Relaxed structures from a DFT study of RuO4 adsorbed on fluorinated α-Al2O3(0001), with 15.3 bridging F per nm²

They can include metastable forms and reference structures, such as a clean host or a free molecule. Learned potentials proposed many of the starting structures, and made any amorphous part.

The free adsorbate (4 O and 1 Ru atoms), relaxed in r2SCAN+rVV10:
5
pbc="F F F"
Ru 0 0 0
O 0.001 -0.001 1.682
O 0.047 -1.585 -0.561
O -1.397 0.752 -0.56
O 1.349 0.834 -0.561
